Relaxed structures: Fm-3m Rh(111) on P-3m1 Ba3MgNb2O9(11-20)

11 cells of Rh(111) on 1 of Ba3MgNb2O9(11-20), with [2-31] along [0001]; the film is strained by +4.7% and −1.7% in the plane and −0.7% along its normal. The learned potential PET-MAD placed the film on the substrate, for up to three pairs of terminations. DFT then relaxed up to 6 Å on each side of the interface, with the rest of the substrate held and the rest of the film rigid, and the same atoms of each slab alone.

The interface (Ba21Mg7Nb14O63Rh66), relaxed in r2SCAN+rVV10:
171
Lattice="7.0718 0 0 0 9.9798 0 0 0 46.08" pbc="T T F"
O 4.806 4.136 6.844
O 2.356 5.951 6.923
O 0.17 2.381 7.131
Ba 2.38 3.408 7.852
Nb 5.79 3.184 8.02
O 4.673 1.572 8.117
O 2.204 8.438 8.133
Ba 4.766 6.402 8.18
Ba 0.015 0.077 8.327
O 0.069 5.145 8.254
Nb 1.397 6.604 8.307
Mg 3.486 9.957 8.5
O 2.245 0.911 9.639
O 4.799 4.097 9.578
O 7.027 7.564 9.553
O 4.769 9.073 9.639
O 2.428 5.938 9.687
O 6.997 2.426 9.795
Nb 1.239 1.742 11.085
Ba 4.705 1.726 11.089
O 2.304 3.313 11.101
Mg 3.589 4.96 11.082
Ba 7.038 4.958 11.05
O 4.804 6.685 11.109
Nb 5.828 8.313 11.095
O 0.001 9.942 11.101
Ba 2.358 8.35 11.179
O 2.307 0.854 12.499
O 0 2.495 12.538
O 0 7.485 12.538
O 4.765 9.126 12.499
O 4.765 4.136 12.577
O 2.307 5.844 12.577
Ba 0 0 13.978
Mg 3.536 0 13.978
O 4.765 1.708 13.978
Ba 2.356 3.327 13.978
Nb 5.804 3.327 13.978
O 0 4.99 13.978
Nb 1.267 6.653 13.978
Ba 4.716 6.653 13.978
O 2.307 8.271 13.978
O 0 2.495 15.419
O 4.765 4.136 15.38
O 2.307 5.844 15.38
O 0 7.485 15.419
O 2.307 0.854 15.458
O 4.765 9.126 15.458
O 0 0 16.859
Nb 1.267 1.663 16.859
Ba 4.716 1.663 16.859
O 2.307 3.282 16.859
Ba 0 4.99 16.859
Mg 3.536 4.99 16.859
O 4.765 6.698 16.859
Ba 2.356 8.316 16.859
Nb 5.804 8.316 16.859
O 2.307 0.854 18.261
O 0 2.495 18.3
O 4.765 4.136 18.339
O 2.307 5.844 18.339
O 0 7.485 18.3
O 4.765 9.126 18.261
Ba 0 0 19.74
Mg 3.536 0 19.74
O 4.765 1.708 19.74
Ba 2.356 3.327 19.74
Nb 5.804 3.327 19.74
O 0 4.99 19.74
Nb 1.267 6.653 19.74
Ba 4.716 6.653 19.74
O 2.307 8.271 19.74
O 4.765 4.136 21.142
O 2.307 5.844 21.142
O 2.307 0.854 21.22
O 0 2.495 21.181
O 0 7.485 21.181
O 4.765 9.126 21.22
Nb 1.246 1.699 22.632
Ba 4.708 1.701 22.618
O 2.32 3.284 22.611
Mg 3.579 4.973 22.609
Ba 7.043 4.969 22.618
O 4.775 6.716 22.614
Ba 2.356 8.349 22.594
Nb 5.807 8.342 22.61
O 0.006 9.943 22.612
O 7.038 2.495 23.918
O 4.85 4.121 24.001
O 2.26 0.877 24.093
O 2.367 5.824 24.14
O 4.786 9.102 24.08
O 7.055 7.512 24.157
O 4.742 1.666 25.413
Nb 1.274 6.635 25.422
O 2.278 8.296 25.423
Mg 3.517 9.971 25.43
Ba 7.069 0.04 25.524
Ba 2.35 3.334 25.501
Nb 5.772 3.273 25.533
O 7.066 5.112 25.487
Ba 4.713 6.612 25.494
O 0.175 2.455 26.472
O 4.538 4.22 26.605
O 2.267 5.98 27.007
Rh 1.225 7.292 28.44
Rh 5.122 0.854 28.53
Rh 0.034 2.64 28.485
Rh 4.504 3.6 28.537
Rh 5.755 8.166 28.504
Rh 3.202 9.089 28.491
Rh 2.586 1.726 28.551
Rh 1.905 4.516 28.585
Rh 6.402 5.457 28.57
Rh 3.817 6.361 28.595
Rh 0.649 9.931 28.592
Rh 1.516 3.001 30.615
Rh 6.036 3.869 30.637
Rh 5.335 6.619 30.631
Rh 0.246 8.371 30.624
Rh 4.734 9.34 30.636
Rh 2.161 0.26 30.694
Rh 6.654 1.182 30.659
Rh 4.095 2.098 30.651
Rh 3.459 4.769 30.703
Rh 0.862 5.722 30.69
Rh 2.786 7.553 30.684
Rh 3.693 0.538 32.831
Rh 1.118 1.448 32.829
Rh 5.62 2.362 32.81
Rh 3.052 3.262 32.824
Rh 0.481 4.172 32.814
Rh 4.975 5.099 32.819
Rh 2.401 5.995 32.821
Rh 6.905 6.907 32.826
Rh 4.342 7.818 32.811
Rh 1.756 8.722 32.816
Rh 6.251 9.632 32.813
Rh 5.223 0.845 34.989
Rh 2.651 1.752 34.989
Rh 0.08 2.659 34.989
Rh 4.58 3.567 34.989
Rh 2.008 4.474 34.989
Rh 6.509 5.381 34.989
Rh 3.937 6.288 34.989
Rh 1.365 7.196 34.989
Rh 5.866 8.103 34.989
Rh 3.294 9.01 34.989
Rh 0.723 9.917 34.989
Rh 2.254 0.226 37.137
Rh 6.754 1.133 37.137
Rh 4.183 2.04 37.137
Rh 1.611 2.947 37.137
Rh 6.111 3.855 37.137
Rh 3.54 4.762 37.137
Rh 0.968 5.669 37.137
Rh 5.469 6.577 37.137
Rh 2.897 7.484 37.137
Rh 0.325 8.391 37.137
Rh 4.826 9.298 37.137
Rh 3.791 0.518 39.25
Rh 1.22 1.425 39.25
Rh 5.72 2.332 39.25
Rh 3.148 3.239 39.25
Rh 0.577 4.147 39.25
Rh 5.077 5.054 39.25
Rh 2.505 5.961 39.25
Rh 7.006 6.869 39.25
Rh 4.434 7.776 39.25
Rh 1.863 8.683 39.25
Rh 6.363 9.59 39.25

The strained slab of Fm-3m Rh(111) alone (Rh66), relaxed in r2SCAN+rVV10:
66
Lattice="7.0718 0 0 0 9.9798 0 0 0 24" pbc="T T F"
Rh 5.123 0.896 6.656
Rh 2.551 1.803 6.656
Rh 7.052 2.711 6.656
Rh 4.48 3.618 6.656
Rh 1.909 4.525 6.656
Rh 6.41 5.431 6.656
Rh 3.837 6.339 6.656
Rh 1.266 7.247 6.656
Rh 5.766 8.154 6.656
Rh 3.195 9.06 6.656
Rh 0.623 9.967 6.656
Rh 2.15 0.266 8.766
Rh 6.65 1.174 8.766
Rh 4.078 2.081 8.766
Rh 1.507 2.988 8.766
Rh 6.007 3.895 8.766
Rh 3.435 4.803 8.766
Rh 0.864 5.71 8.766
Rh 5.365 6.616 8.766
Rh 2.793 7.524 8.766
Rh 0.221 8.432 8.766
Rh 4.721 9.339 8.766
Rh 3.683 0.563 10.922
Rh 1.112 1.47 10.922
Rh 5.612 2.378 10.922
Rh 3.04 3.285 10.922
Rh 0.469 4.192 10.922
Rh 4.969 5.099 10.922
Rh 2.397 6.007 10.922
Rh 6.898 6.914 10.922
Rh 4.326 7.821 10.922
Rh 1.755 8.729 10.922
Rh 6.255 9.636 10.922
Rh 5.22 0.858 13.094
Rh 2.648 1.765 13.094
Rh 0.076 2.673 13.094
Rh 4.577 3.58 13.094
Rh 2.005 4.487 13.094
Rh 6.505 5.394 13.094
Rh 3.934 6.302 13.094
Rh 1.362 7.209 13.094
Rh 5.862 8.116 13.094
Rh 3.291 9.023 13.094
Rh 0.719 9.931 13.094
Rh 2.251 0.239 15.242
Rh 6.751 1.146 15.242
Rh 4.18 2.054 15.242
Rh 1.608 2.961 15.242
Rh 6.108 3.868 15.242
Rh 3.537 4.775 15.242
Rh 0.965 5.683 15.242
Rh 5.465 6.59 15.242
Rh 2.894 7.497 15.242
Rh 0.322 8.404 15.242
Rh 4.823 9.312 15.242
Rh 3.788 0.531 17.355
Rh 1.216 1.438 17.355
Rh 5.717 2.346 17.355
Rh 3.145 3.253 17.355
Rh 0.574 4.16 17.355
Rh 5.074 5.067 17.355
Rh 2.502 5.975 17.355
Rh 7.003 6.882 17.355
Rh 4.431 7.789 17.355
Rh 1.859 8.696 17.355
Rh 6.36 9.604 17.355
